Relaxed point defects in Cd4GeS6 (Cc)

Each is one defect in a periodic cell, named by the atoms that it adds and removes. Nearby atoms may have rearranged, and its site needn't be the most stable one. Unless it was free, the lattice is the bulk crystal's, which may come from another functional.

S in place of one Cd atom (Cd23Ge6S37, charge +2), loosely relaxed in r2SCAN:
66
Lattice="-6.2315 10.7481 -0.0004 -6.2315 -10.7481 -0.0004 -4.3131 0 11.737" pbc="T T T"
Cd -6.088 -10.021 0.035
S -6.136 1.714 0.02
S -6.236 8.97 0.032
Cd -5.283 4.049 0.18
S -9.111 3.46 1.746
S -9.618 0.026 1.955
S -3.278 3.715 2.044
Cd -7.1 -5.976 2.076
S -3.363 -3.584 2.096
S -6.328 5.428 2.148
S -6.308 -8.613 2.152
Cd -7.12 0.709 2.159
Cd -7.157 7.923 2.185
S -6.336 -1.735 2.289
S -3.015 0.051 2.314
S -9.302 -3.5 2.356
Ge -10.481 1.884 2.754
Ge -4.224 -1.693 2.877
Ge -4.283 5.509 2.947
Cd -3.798 2.036 3.935
Cd -10.039 -1.507 3.973
S -12.52 -1.963 4.412
S -6.282 1.609 4.398
Cd -10.225 6.216 4.438
S -6.348 -5.486 4.465
S -10.201 1.905 4.914
S -10.427 -5.566 5.116
S -4.121 -1.908 5.105
Cd -12.394 3.01 5.648
Cd -8.21 -4.359 5.806
Cd -6.2 -0.542 5.798
Cd -6.161 6.669 5.835
Cd -8.048 9.969 5.846
S -8.368 -9.007 5.854
S -8.387 -1.835 5.872
Cd -7.937 2.91 5.867
S -8.378 5.397 5.936
S -11.736 -0.131 7.73
Cd -9.312 -7.962 7.945
S -5.538 3.464 7.853
Cd -9.285 -0.855 8.027
S -8.604 -5.491 8.146
S -5.523 -3.782 8.124
S -8.526 1.67 8.077
S -11.491 3.461 8.061
Cd -9.26 6.337 8.12
S -8.531 8.865 8.134
S -11.459 -3.633 8.19
S -5.228 -0.069 8.173
Ge -6.524 -5.644 8.733
Ge -12.655 -1.886 8.754
Ge -6.445 1.664 8.779
Cd -11.865 1.451 9.704
Cd -12.151 -5.627 9.816
Cd -5.969 -1.96 9.848
S -8.454 -1.655 10.291
S -14.432 1.947 10.387
S -8.388 5.599 10.358
S -12.546 -1.478 10.921
S -6.293 1.968 10.958
S -12.697 4.971 11.039
Cd -10.376 -2.736 11.648
S -14.287 3.739 11.602
S -10.542 -5.193 11.656
Cd -14.49 -2.969 11.708
Cd -8.237 0.45 11.672

S in place of one Cd atom (Cd23Ge6S37, charge +1, atomic moments summing to 0.7 μB), loosely relaxed in r2SCAN:
66
Lattice="-6.2315 10.7481 -0.0004 -6.2315 -10.7481 -0.0004 -4.3131 0 11.737" pbc="T T T"
S -6.252 8.999 0.029
Cd -5.474 4.117 0.135
S -9.739 4.019 0.207
S -9.557 0.113 1.935
S -3.288 3.74 1.981
S -6.263 -8.655 2.103
Cd -7.056 -6.105 2.076
S -3.35 -3.53 2.064
S -9.054 3.672 2.127
Cd -7.071 0.763 2.153
S -6.293 5.487 2.195
Cd -7.141 7.98 2.179
S -9.285 -3.457 2.315
S -6.333 -1.712 2.259
S -3.035 0.097 2.271
Ge -4.225 -1.649 2.849
Ge -10.448 1.938 2.786
Ge -10.455 -5.212 2.929
Cd -10.014 -1.472 3.932
Cd -3.782 2.089 3.894
S -12.494 -1.956 4.418
S -6.258 1.609 4.408
Cd -10.202 6.206 4.372
S -6.324 -5.51 4.466
S -10.231 1.838 4.963
S -10.368 -5.546 5.1
S -4.098 -1.893 5.071
S -8.359 -8.977 5.791
Cd -6.2 -0.565 5.775
Cd -12.363 3.031 5.76
Cd -6.145 6.646 5.806
Cd -8.019 10.015 5.844
Cd -8.15 -4.379 5.882
S -8.391 -1.85 5.86
Cd -7.956 2.881 5.869
S -8.379 5.382 5.906
S -11.743 -0.173 7.734
S -5.55 3.434 7.795
Cd -9.321 -8.06 7.967
Cd -9.29 -0.846 8.016
S -5.533 -3.827 8.136
S -8.541 1.665 8.088
Cd -9.268 6.312 8.1
S -8.534 8.824 8.09
S -8.588 -5.54 8.181
S -11.477 -3.699 8.181
S -5.275 -0.125 8.152
S -11.528 3.388 8.21
Ge -12.66 -1.94 8.726
Ge -6.447 1.643 8.754
Ge -12.756 5.071 8.837
Cd -12.169 -5.719 9.806
Cd -12.199 1.309 9.807
Cd -5.987 -1.996 9.86
S -14.682 1.688 10.088
S -8.475 -1.649 10.289
S -8.405 5.578 10.349
S -12.537 -1.549 10.904
S -6.296 1.942 10.932
S -12.584 5.245 11.154
Cd -10.252 -9.962 11.608
S -10.551 -5.26 11.64
Cd -10.36 -2.797 11.644
Cd -8.294 0.499 11.629
Cd -14.544 -2.97 11.677
S -10.528 1.74 11.706

S in place of one Ge atom (Cd24Ge5S37, charge +2), relaxed in r2SCAN:
66
Lattice="-6.2315 10.7481 -0.0004 -6.2315 -10.7481 -0.0004 -4.3131 0 11.737" pbc="T T T"
Cd -5.982 -9.993 0.009
Cd -5.871 -2.814 -0.001
S -6.195 1.78 0.036
Cd -5.619 4.219 0.053
S -3.341 -3.445 1.929
S -3.356 3.738 1.949
S -9.561 0.167 1.977
Cd -7.109 -6.318 2.105
Cd -7.086 0.812 2.226
S -6.351 5.488 2.195
Cd -7.119 8.008 2.167
S -6.344 -8.813 2.287
S -9.316 -3.442 2.329
S -6.351 -1.697 2.279
S -9.297 3.731 2.282
S -3.071 0.104 2.35
Ge -10.49 -5.206 2.897
Ge -4.249 -1.665 2.912
Ge -10.464 1.971 2.902
Cd -10.044 -1.414 3.948
Cd -3.805 2.127 3.927
Cd -10.024 5.732 3.914
S -6.291 -5.496 4.389
S -12.511 -1.956 4.429
S -6.266 1.643 4.465
S -10.334 -5.54 5.084
S -4.119 -1.987 5.101
S -10.336 1.701 5.099
Cd -8.133 -4.259 5.633
Cd -12.442 3.033 5.616
S -8.385 -8.992 5.849
Cd -6.151 -0.552 5.756
Cd -8.076 2.845 5.819
S -8.381 5.359 5.832
Cd -6.15 6.615 5.759
Cd -8.111 9.972 5.782
S -8.398 -1.774 5.88
S -5.408 3.443 7.849
S -5.521 -3.849 7.922
S -11.755 -0.049 7.888
Cd -9.283 -0.721 8.028
Cd -9.143 6.342 8.017
Cd -9.261 -8.198 8.064
S -11.442 -3.7 8.138
S -8.496 1.768 8.141
S -8.493 8.849 8.112
S -8.295 -5.468 8.153
S -5.259 -0.125 8.165
S -11.621 3.594 8.174
Ge -12.606 -1.936 8.718
S -12.605 5.215 8.744
Ge -6.394 1.672 8.781
Cd -12.152 -5.702 9.791
Cd -5.983 -2.011 9.84
Cd -12.305 1.005 10.192
S -8.451 -1.608 10.276
S -8.387 5.58 10.302
S -14.68 1.921 10.353
S -12.463 5.431 10.752
S -12.466 -1.666 10.926
S -6.266 1.954 10.965
Cd -8.347 -6.654 11.676
S -10.509 -5.325 11.692
Cd -14.542 -2.997 11.686
Cd -8.27 0.524 11.691
S -10.546 8.978 11.724

S in place of one Ge atom (Cd24Ge5S37, charge +1, atomic moments summing to 0.7 μB), relaxed in r2SCAN:
66
Lattice="-6.2315 10.7481 -0.0004 -6.2315 -10.7481 -0.0004 -4.3131 0 11.737" pbc="T T T"
Cd -6.042 -10.004 0.012
S -6.199 1.809 0.046
S -3.326 -3.452 1.926
S -9.54 0.157 1.978
S -3.331 3.736 1.953
Cd -7.096 -6.328 2.157
Cd -7.069 0.82 2.232
S -6.326 5.472 2.217
Cd -7.095 7.981 2.164
S -6.33 -8.832 2.305
S -9.31 -3.436 2.275
S -6.327 -1.689 2.256
S -3.059 0.128 2.317
S -9.315 3.733 2.277
Ge -10.452 -5.206 2.892
Ge -4.221 -1.648 2.878
Ge -10.446 1.956 2.909
Cd -10.008 -1.449 3.937
Cd -3.806 2.145 3.927
Cd -10.01 5.74 3.936
S -6.263 -5.534 4.441
S -12.484 -1.968 4.425
S -6.258 1.633 4.483
S -10.271 -5.493 5.083
S -4.085 -1.97 5.059
S -10.305 1.682 5.101
Cd -12.412 2.986 5.676
S -8.396 -9.003 5.839
Cd -8.014 -4.273 5.831
Cd -6.109 -0.568 5.801
Cd -8.065 2.867 5.833
Cd -6.122 6.595 5.768
Cd -8.086 9.973 5.763
S -8.375 -1.771 5.873
S -8.371 5.381 5.858
S -5.493 -3.548 7.702
S -11.689 -0.074 7.882
S -5.427 3.49 7.853
Cd -9.221 -0.728 8.038
Cd -9.299 6.476 7.971
Cd -9.277 -8.202 8.064
S -8.498 1.784 8.149
S -8.454 8.926 8.112
S -8.377 -5.571 8.194
S -11.434 -3.706 8.154
S -5.232 -0.055 8.186
S -11.817 3.26 8.29
Ge -12.579 -1.927 8.718
S -12.654 5.035 8.747
Ge -6.396 1.714 8.781
Cd -12.213 -5.681 9.815
Cd -5.943 -2.118 9.753
Cd -12.31 1.042 10.173
S -8.463 5.61 10.242
S -8.409 -1.594 10.294
S -14.729 1.876 10.371
S -12.516 5.364 10.77
S -12.456 -1.646 10.927
S -6.279 2.013 10.968
Cd -14.555 -2.981 11.641
Cd -8.393 -6.68 11.667
S -10.546 -5.322 11.718
Cd -10.175 -2.809 11.705
Cd -8.273 0.562 11.667
Cd -10.1 4.303 11.7
S -10.573 8.97 11.713

Cd in place of one S atom (Cd25Ge6S35, charge +2), relaxed in r2SCAN:
66
Lattice="-6.2315 10.7481 -0.0004 -6.2315 -10.7481 -0.0004 -4.3131 0 11.737" pbc="T T T"
Cd -5.917 -10.014 0.025
Cd -5.93 4.3 0.004
S -6.169 8.967 0.017
Cd -5.969 -2.802 0.138
S -3.333 -3.451 1.935
S -3.286 3.744 1.923
Cd -7.018 -6.393 2.04
S -9.582 0.133 1.988
Cd -7.08 7.912 2.142
Cd -7.121 0.822 2.151
S -6.349 -8.869 2.281
S -3.086 0.087 2.255
S -9.322 -3.429 2.398
S -6.346 -1.695 2.384
S -9.254 3.664 2.354
S -6.309 5.419 2.351
Ge -10.43 -5.259 2.942
Ge -4.207 -1.674 2.929
Ge -10.476 1.938 2.924
Cd -3.782 2.093 3.847
Cd -9.916 5.729 3.935
Cd -10.109 -1.253 4.068
S -6.182 -5.559 4.294
S -12.495 -2.043 4.433
S -6.259 1.661 4.398
Cd -7.996 -3.98 4.905
S -10.137 -5.513 5.138
S -4.074 -1.981 5.107
S -10.399 1.668 5.119
Cd -6.073 -0.509 5.726
Cd -8.115 2.82 5.739
Cd -12.501 3.057 5.725
Cd -6.081 6.486 5.695
S -8.419 -9.08 5.787
Cd -8.04 9.908 5.791
S -8.342 -1.708 5.868
S -8.348 5.335 5.898
S -5.537 -3.695 7.826
S -11.673 -0.155 7.838
S -5.352 3.483 7.898
Cd -9.459 -8.77 8.038
Cd -9.192 -0.665 8.043
S -8.493 1.799 8.116
Cd -9.331 6.3 8.056
S -8.416 8.789 8.124
S -11.523 -3.823 8.205
S -5.201 -0.053 8.154
S -11.985 3.544 8.153
Ge -6.398 1.715 8.743
Ge -6.733 -5.321 8.825
Ge -12.566 -1.932 8.808
Cd -9.12 -4.229 8.938
Cd -5.818 -2.147 9.818
Cd -12.221 1.48 9.778
Cd -12.317 -5.993 10.028
S -8.425 -1.782 10.219
S -14.699 1.926 10.346
S -8.465 5.537 10.346
S -6.282 1.912 10.946
S -12.43 -1.632 10.985
S -12.433 5.549 10.998
S -10.396 -5.34 11.59
Cd -8.342 0.528 11.638
Cd -14.472 -3.02 11.658
S -10.554 1.772 11.687
Cd -14.382 4.079 11.708

Cd in place of one S atom (Cd25Ge6S35, charge +4), relaxed in r2SCAN:
66
Lattice="-6.2315 10.7481 -0.0004 -6.2315 -10.7481 -0.0004 -4.3131 0 11.737" pbc="T T T"
Cd -5.372 4.074 0.157
Cd -7.086 -3.23 0.968
S -3.361 -3.47 1.87
S -9.515 0.132 1.947
S -3.258 3.716 1.931
Cd -7.108 7.873 2.142
Cd -6.978 -6.573 2.181
Cd -7.099 0.936 2.194
S -9.289 3.695 2.238
S -6.276 5.381 2.216
S -6.31 -8.992 2.318
S -9.417 -3.383 2.264
S -3.02 0.072 2.262
S -6.338 -1.566 2.615
Ge -10.421 -5.258 2.905
Ge -4.151 -1.692 2.912
Ge -10.414 1.92 2.884
Cd -3.716 2.03 3.875
Cd -9.893 5.743 3.883
Cd -10.071 -1.176 4.07
S -6.16 -5.532 4.338
S -12.429 -2.041 4.386
S -6.185 1.734 4.4
Cd -7.987 -3.98 5.041
S -10.099 -5.496 5.088
S -3.971 -1.979 5.098
S -10.288 1.687 5.083
Cd -6.038 -0.515 5.585
Cd -12.393 3.02 5.662
Cd -5.963 6.555 5.728
S -8.314 -9.055 5.789
S -8.314 -1.667 5.838
Cd -8.012 2.859 5.753
S -8.226 5.369 5.757
Cd -7.949 9.927 5.756
S -5.489 -3.77 7.675
Cd -9.217 -0.511 7.911
S -11.725 -0.149 7.851
S -5.322 3.483 7.853
Cd -9.142 6.341 7.861
Cd -9.452 -8.787 7.985
S -5.183 -0.007 8.029
S -8.494 1.935 8.104
S -8.362 8.778 8.1
S -11.833 3.312 8.224
S -11.356 -3.822 8.279
Ge -6.398 1.735 8.711
Ge -12.506 -1.994 8.801
Ge -12.348 5.266 8.798
Cd -5.85 -1.997 9.598
Cd -12.375 -5.949 9.888
Cd -9.403 -3.699 10.034
Cd -12.285 1.169 10.008
S -8.31 -1.479 10.066
S -8.53 5.579 10.233
S -14.748 1.771 10.308
S -7.057 -4.921 10.635
S -6.296 1.957 10.915
S -12.509 -1.62 10.993
Cd -14.686 -2.929 11.493
Cd -10.356 -10.065 11.734
Cd -8.319 -6.899 11.662
S -10.599 -5.384 11.679
Cd -8.298 0.493 11.681
S -10.519 1.744 11.711
S -10.672 8.938 11.683

Cd in place of one S atom (Cd25Ge6S35, charge -2), loosely relaxed in r2SCAN:
66
Lattice="-6.2315 10.7481 -0.0004 -6.2315 -10.7481 -0.0004 -4.3131 0 11.737" pbc="T T T"
S -6.186 8.987 0.024
S -3.291 3.713 1.918
S -3.344 -3.406 1.982
S -9.603 0.11 1.972
Cd -7.073 -6.333 2.118
Cd -7.09 7.911 2.134
Cd -7.138 0.817 2.164
S -6.337 5.442 2.19
S -6.344 -8.85 2.268
S -9.342 -3.475 2.344
S -6.354 -1.693 2.269
S -9.225 3.604 2.286
S -3.158 0.172 2.38
Ge -10.482 1.917 2.93
Ge -4.254 5.467 2.899
Ge -4.26 -1.629 2.952
Cd -9.968 5.591 3.843
Cd -10.081 -1.474 3.943
Cd -3.791 2.331 4.08
S -6.184 -5.525 4.334
S -12.528 -2.084 4.449
S -6.309 1.759 4.377
S -10.426 -5.748 5.042
S -4.147 -1.942 5.128
S -10.42 1.675 5.115
S -8.302 -1.396 5.72
Cd -6.174 6.427 5.732
Cd -6.011 -0.317 5.786
Cd -12.474 3.117 5.841
Cd -8.085 9.951 5.812
S -8.393 -9.053 5.927
Cd -8.152 2.746 5.915
S -8.434 5.281 5.863
Cd -7.371 -3.823 5.995
Cd -9.13 -5.124 7.505
S -11.68 -0.2 7.83
S -5.667 3.365 7.838
S -5.369 -3.67 7.93
Cd -9.186 -0.809 8.001
Cd -9.244 -7.733 8.117
Cd -9.261 6.225 8.081
S -8.454 8.754 8.103
S -11.488 -3.836 8.162
S -5.355 -0.133 8.249
S -11.571 3.596 8.186
S -8.66 1.715 8.264
Ge -6.738 -5.399 8.837
Ge -12.596 -1.984 8.768
Ge -6.529 1.625 8.837
Cd -12.161 1.56 9.666
Cd -12.162 -5.836 9.853
Cd -5.941 -2.197 9.887
S -8.438 -1.641 10.309
S -14.637 1.925 10.338
S -8.381 5.486 10.349
S -12.463 -1.722 10.957
S -6.272 1.903 11.014
S -12.373 5.604 11.091
Cd -8.142 -6.61 11.619
Cd -10.256 4.271 11.63
Cd -10.188 -9.987 11.722
S -10.437 -5.384 11.679
Cd -14.525 -3.073 11.677
Cd -10.223 -2.852 11.729
Cd -8.319 0.524 11.716
S -10.566 1.756 11.695

Cd in place of one S atom (Cd25Ge6S35, charge -4), relaxed in r2SCAN:
66
Lattice="-6.2315 10.7481 -0.0004 -6.2315 -10.7481 -0.0004 -4.3131 0 11.737" pbc="T T T"
Cd -5.904 -10.053 0.027
Cd -6.992 -3.627 0.867
Cd -6.881 -6.389 1.7
S -3.388 -3.498 1.939
S -9.515 0.104 1.995
S -3.306 3.675 1.99
Cd -7.094 0.986 2.176
Cd -7.139 7.883 2.167
S -9.568 -3.357 2.28
S -3.157 0.058 2.289
S -9.28 3.595 2.255
S -6.355 5.381 2.257
S -6.361 -9.073 2.382
S -6.447 -1.561 2.522
Ge -4.297 -1.718 2.908
Ge -10.474 1.886 2.92
Ge -4.24 5.464 2.88
Cd -3.742 2.132 3.947
Cd -10.044 5.562 3.864
Cd -10.083 -1.356 4.039
S -6.279 -5.688 4.33
S -12.544 -1.957 4.419
S -6.233 1.699 4.465
S -10.297 -5.497 5.074
S -4.071 -2.015 5.096
S -10.292 1.594 5.119
Cd -6.148 -0.586 5.615
Cd -7.933 -4.397 5.746
S -8.358 -1.862 5.847
Cd -12.356 3.009 5.812
S -8.368 5.367 5.812
Cd -6.11 6.639 5.839
Cd -8.092 9.955 5.847
S -8.369 -9.019 5.884
Cd -8.041 2.863 5.855
S -11.718 -0.181 7.837
S -5.421 -3.828 7.851
Cd -9.342 -8.01 8.035
S -8.442 -5.502 8.03
Cd -9.24 -0.789 7.967
S -5.2 -0.028 8.016
S -5.512 3.557 7.958
S -8.483 1.712 8.145
Cd -9.166 6.204 8.087
S -8.48 8.764 8.111
S -11.484 -3.755 8.225
S -11.518 3.35 8.23
Ge -12.606 -1.982 8.817
Ge -6.367 1.703 8.769
Ge -12.613 5.157 8.839
Cd -5.816 -2.009 9.615
Cd -12.263 1.29 9.926
S -8.267 -1.627 10.12
S -14.725 1.799 10.227
S -8.29 5.451 10.329
Cd -11.694 -5.816 10.604
Cd -9.318 -4.007 10.679
S -12.62 -1.49 10.964
S -6.27 1.754 10.976
S -12.581 5.373 11.012
Cd -14.606 -3.042 11.496
Cd -8.939 -6.652 11.63
Cd -8.365 0.432 11.614
Cd -10.246 4.396 11.559
S -10.501 1.814 11.7
S -10.602 8.919 11.706

Cd in place of one S atom (Cd25Ge6S35, charge +3, atomic moments summing to 0.6 μB), loosely relaxed in r2SCAN:
66
Lattice="-6.2315 10.7481 -0.0004 -6.2315 -10.7481 -0.0004 -4.3131 0 11.737" pbc="T T T"
Cd -6.099 -10.091 0.057
Cd -7.056 -3.23 0.944
S -3.39 -3.447 1.892
S -3.305 3.702 1.872
S -9.528 0.118 1.969
Cd -7.117 0.962 2.139
Cd -7.129 7.884 2.136
Cd -7.039 -6.607 2.169
S -9.412 -3.396 2.249
S -3.07 0.094 2.229
S -6.303 5.398 2.156
S -9.299 3.673 2.283
S -6.339 -9.02 2.378
S -6.352 -1.547 2.595
Ge -10.442 -5.27 2.843
Ge -4.173 -1.671 2.923
Ge -10.435 1.905 2.909
Cd -3.756 2.055 3.85
Cd -9.905 5.751 3.89
Cd -10.056 -1.196 4.087
S -6.167 -5.554 4.298
S -12.429 -2.045 4.381
S -6.218 1.715 4.377
S -10.124 -5.518 5.034
Cd -7.982 -4.036 5.073
S -3.986 -1.989 5.104
S -10.294 1.686 5.11
Cd -6.025 -0.507 5.622
Cd -12.41 3.008 5.647
S -8.363 -9.086 5.742
Cd -8.013 2.881 5.73
Cd -5.947 6.56 5.736
S -8.291 -1.706 5.839
S -8.214 5.387 5.757
Cd -7.965 9.919 5.757
S -5.434 -3.91 7.802
S -11.635 -0.165 7.821
Cd -9.141 -0.542 7.931
S -5.248 3.491 7.858
Cd -9.134 6.418 7.853
Cd -9.275 -8.598 8.04
S -5.125 -0.031 8.043
S -8.421 1.914 8.075
S -8.307 8.821 8.106
S -12.72 3.33 8.163
S -11.313 -3.818 8.291
Ge -6.316 1.719 8.682
Ge -12.449 -1.974 8.798
Ge -11.958 5.121 9.187
Cd -5.826 -2.065 9.559
Cd -12.267 1.298 9.847
Cd -12.311 -5.995 9.923
Cd -9.299 -3.781 9.961
S -8.28 -1.483 10.096
S -8.419 5.639 10.218
S -14.781 1.694 10.416
S -7.104 -4.896 10.762
S -6.289 1.958 10.893
S -12.446 -1.591 10.985
Cd -14.634 -2.861 11.479
Cd -8.339 0.55 11.634
S -10.559 1.81 11.648
S -10.591 -5.401 11.725
Cd -14.525 3.833 11.667
Cd -9.846 4.209 11.718
S -10.665 8.912 11.68

Cd in place of one S atom (Cd25Ge6S35, charge +1, atomic moments summing to 0.6 μB), relaxed in r2SCAN:
66
Lattice="-6.2315 10.7481 -0.0004 -6.2315 -10.7481 -0.0004 -4.3131 0 11.737" pbc="T T T"
Cd -5.913 -2.803 0.041
S -6.153 8.97 0.004
S -3.323 -3.445 1.936
S -9.556 0.126 1.954
S -3.308 3.713 1.965
Cd -7.049 -6.432 2.114
Cd -7.095 0.821 2.143
Cd -7.074 7.936 2.134
S -6.341 -8.915 2.278
S -6.334 -1.694 2.318
S -3.072 0.114 2.294
S -9.289 3.683 2.308
S -6.319 5.438 2.334
S -9.31 -3.445 2.413
Ge -10.444 -5.264 2.942
Ge -4.211 -1.657 2.908
Ge -10.462 1.926 2.887
Cd -3.783 2.098 3.914
Cd -9.967 5.718 3.919
Cd -10.093 -1.265 4.038
S -6.207 -5.616 4.378
S -12.497 -2.021 4.426
S -6.266 1.644 4.417
Cd -8.021 -4.037 5.013
S -10.19 -5.518 5.143
S -4.088 -1.985 5.087
S -10.348 1.62 5.076
Cd -6.133 6.507 5.693
S -8.379 -9.063 5.831
Cd -6.078 -0.531 5.752
Cd -8.109 2.823 5.765
Cd -12.401 2.991 5.845
Cd -8.062 9.908 5.79
S -8.354 -1.717 5.869
S -8.387 5.334 5.875
S -5.535 -3.701 7.803
S -11.682 -0.192 7.825
S -5.359 3.473 7.874
Cd -9.5 -8.819 8.057
Cd -9.195 -0.686 8.067
S -8.501 1.798 8.131
Cd -9.345 6.3 8.059
S -8.488 8.835 8.129
S -11.661 -3.847 8.181
S -5.229 -0.069 8.186
S -11.579 3.512 8.167
Ge -6.721 -5.463 8.675
Ge -12.628 -1.945 8.794
Ge -6.406 1.724 8.757
Cd -9.108 -4.162 8.916
Cd -12.154 1.512 9.731
Cd -5.867 -2.264 9.861
Cd -12.288 -5.953 10.003
S -8.383 -1.609 10.302
S -14.648 1.949 10.323
S -8.466 5.534 10.348
S -12.487 5.577 10.904
S -12.434 -1.643 10.969
S -6.239 1.983 10.952
Cd -10.21 -10.002 11.722
Cd -8.21 -6.598 11.655
S -10.475 -5.353 11.7
Cd -14.452 -3.037 11.673
Cd -8.31 0.63 11.673
S -10.557 1.829 11.707
Cd -10.331 4.363 11.686

Cd in place of one S atom (Cd25Ge6S35, charge -1, atomic moments summing to 0.5 μB), relaxed in r2SCAN:
66
Lattice="-6.2315 10.7481 -0.0004 -6.2315 -10.7481 -0.0004 -4.3131 0 11.737" pbc="T T T"
Cd -5.916 -2.831 0.003
S -6.185 9.022 0.007
S -3.318 3.714 1.899
S -3.342 -3.394 1.974
S -9.606 0.106 1.979
Cd -7.105 -6.327 2.106
Cd -7.09 7.961 2.13
Cd -7.14 0.811 2.163
S -6.346 5.482 2.175
S -6.344 -8.834 2.257
S -9.321 -3.486 2.335
S -6.365 -1.696 2.291
S -9.215 3.596 2.319
S -3.153 0.172 2.394
Ge -10.488 1.91 2.934
Ge -4.269 5.478 2.877
Ge -4.267 -1.628 2.955
Cd -9.949 5.62 3.835
Cd -10.053 -1.503 3.943
Cd -3.819 2.317 4.043
S -6.171 -5.562 4.337
S -12.518 -2.059 4.447
S -6.317 1.721 4.398
S -10.436 -5.732 5.018
S -4.154 -1.948 5.134
S -10.4 1.631 5.117
Cd -6.18 6.45 5.719
S -8.323 -1.535 5.796
Cd -6.055 -0.362 5.801
Cd -8.087 9.941 5.812
S -8.37 -9.041 5.878
Cd -7.286 -3.882 5.937
Cd -8.16 2.768 5.871
Cd -12.413 3.088 5.863
S -8.438 5.297 5.865
Cd -9.135 -5.178 7.476
S -11.712 -0.199 7.824
S -5.492 -3.711 7.938
S -5.572 3.4 7.855
Cd -9.257 -7.925 8.038
Cd -9.216 -0.757 8.035
S -11.488 -3.814 8.148
Cd -9.322 6.247 8.053
S -8.472 8.764 8.104
S -5.307 -0.126 8.245
S -8.593 1.75 8.232
S -11.545 3.569 8.219
Ge -12.611 -1.986 8.775
Ge -6.472 1.64 8.828
Ge -6.742 -5.481 8.923
Cd -12.154 1.529 9.697
Cd -12.19 -5.796 9.869
Cd -5.961 -2.172 9.899
S -8.446 -1.615 10.318
S -14.635 1.997 10.315
S -8.41 5.518 10.319
S -12.472 -1.705 10.958
S -6.267 1.936 11.005
S -12.354 5.614 11.128
Cd -10.229 4.268 11.641
Cd -10.196 -9.952 11.699
Cd -8.145 -6.575 11.684
S -10.444 -5.365 11.684
Cd -14.534 -3.058 11.681
Cd -8.303 0.547 11.727
S -10.559 1.759 11.707

Cd in place of one Ge atom (Cd25Ge5S36, charge -2), loosely relaxed in r2SCAN:
66
Lattice="-6.2315 10.7481 -0.0004 -6.2315 -10.7481 -0.0004 -4.3131 0 11.737" pbc="T T T"
S -6.266 -5.344 0.002
S -9.532 0.123 1.924
S -3.329 -3.414 1.992
S -3.302 3.718 1.985
Cd -7.065 7.923 2.142
S -6.316 -8.895 2.225
Cd -7.059 -6.39 2.192
Cd -7.07 0.818 2.175
S -9.338 3.706 2.242
S -9.328 -3.439 2.271
S -6.331 -1.686 2.256
S -3.111 0.168 2.279
S -6.293 5.445 2.339
Ge -10.418 -5.227 2.937
Ge -4.229 -1.612 2.903
Ge -10.443 1.92 2.855
Cd -10.014 -1.446 3.934
Cd -10.013 5.677 3.924
Cd -3.798 2.152 3.973
S -12.493 -2.002 4.437
S -6.249 -5.586 4.46
S -6.267 1.584 4.477
S -10.289 1.584 5.026
S -10.221 -5.494 5.102
S -4.059 -1.91 5.068
S -8.366 -1.805 5.842
S -8.36 5.332 5.847
Cd -6.09 6.546 5.794
Cd -8.047 9.976 5.848
S -8.349 -8.997 5.85
Cd -6.094 -0.601 5.904
Cd -8.097 2.8 5.869
Cd -12.306 2.986 5.864
Cd -7.893 -4.32 6.079
S -5.523 -3.491 7.647
S -11.747 -0.186 7.817
S -5.568 3.428 7.806
Cd -9.27 -7.885 7.966
Cd -9.274 -0.862 8.022
Cd -9.453 6.299 7.973
S -11.212 3.297 8.095
S -8.539 8.816 8.117
S -8.806 -5.434 8.165
S -11.501 -3.7 8.202
S -8.483 1.619 8.15
S -5.218 -0.135 8.272
Ge -12.684 -1.951 8.771
Ge -6.384 1.621 8.785
Cd -12.657 5.143 8.776
Cd -12.145 1.551 9.706
Cd -12.214 -5.716 9.787
Cd -6.001 -2.435 9.896
S -8.458 -1.609 10.325
S -14.645 2.034 10.268
S -8.484 5.545 10.258
S -12.526 -1.641 10.953
S -6.259 1.991 10.965
S -12.442 5.754 11.198
Cd -8.254 -6.444 11.52
Cd -10.224 -9.955 11.607
Cd -14.573 -3.04 11.621
Cd -8.317 0.602 11.621
Cd -10.281 -2.817 11.674
S -10.556 1.848 11.735
Cd -10.339 4.4 11.683
S -10.543 9.017 11.733

Cd in place of one Ge atom (Cd25Ge5S36, charge -1, atomic moments summing to 0.7 μB), loosely relaxed in r2SCAN:
66
Lattice="-6.2315 10.7481 -0.0004 -6.2315 -10.7481 -0.0004 -4.3131 0 11.737" pbc="T T T"
S -9.542 0.127 1.927
S -3.332 -3.426 1.996
S -3.313 3.718 1.964
S -6.318 -8.88 2.232
Cd -7.076 -6.378 2.174
Cd -7.079 0.819 2.165
Cd -7.076 7.95 2.156
S -9.317 -3.447 2.278
S -6.341 -1.688 2.27
S -3.104 0.145 2.318
S -9.31 3.694 2.279
S -6.311 5.463 2.314
Ge -10.439 -5.229 2.91
Ge -4.241 -1.635 2.918
Ge -10.449 1.918 2.871
Cd -10.009 -1.451 3.926
Cd -10 5.679 3.931
Cd -3.784 2.164 3.965
S -6.244 -5.585 4.447
S -12.493 -1.978 4.44
S -6.261 1.617 4.451
S -10.285 1.584 5.044
S -10.263 -5.515 5.078
S -4.086 -1.917 5.099
S -8.363 -1.805 5.843
Cd -8.086 2.818 5.84
Cd -12.299 2.991 5.835
Cd -6.09 6.576 5.786
Cd -8.06 9.987 5.837
S -8.345 -8.982 5.861
Cd -7.971 -4.328 5.928
Cd -6.119 -0.545 5.853
S -8.35 5.346 5.854
S -5.51 -3.601 7.671
S -11.742 -0.151 7.825
S -5.524 3.415 7.823
Cd -9.255 -7.921 7.996
Cd -9.265 -0.838 8.02
Cd -9.359 6.333 7.997
S -8.812 -5.402 8.08
S -8.475 1.649 8.13
S -11.195 3.33 8.096
S -8.538 8.856 8.126
S -11.501 -3.675 8.195
S -5.264 -0.187 8.253
Ge -12.68 -1.927 8.781
Ge -6.381 1.606 8.79
Cd -12.746 5.061 8.79
Cd -12.2 -5.709 9.784
Cd -12.138 1.528 9.753
Cd -6.014 -2.447 9.912
S -8.459 -1.618 10.316
S -14.634 2.04 10.286
S -8.459 5.551 10.274
S -12.517 -1.618 10.96
S -6.255 1.966 10.965
S -12.456 5.708 11.168
Cd -10.226 -9.967 11.628
Cd -8.267 -6.474 11.614
Cd -14.561 -3.027 11.634
S -10.568 -5.338 11.732
Cd -10.282 -2.809 11.684
Cd -8.298 0.571 11.653
S -10.531 1.845 11.734
Cd -10.314 4.396 11.686
S -10.545 9.003 11.728
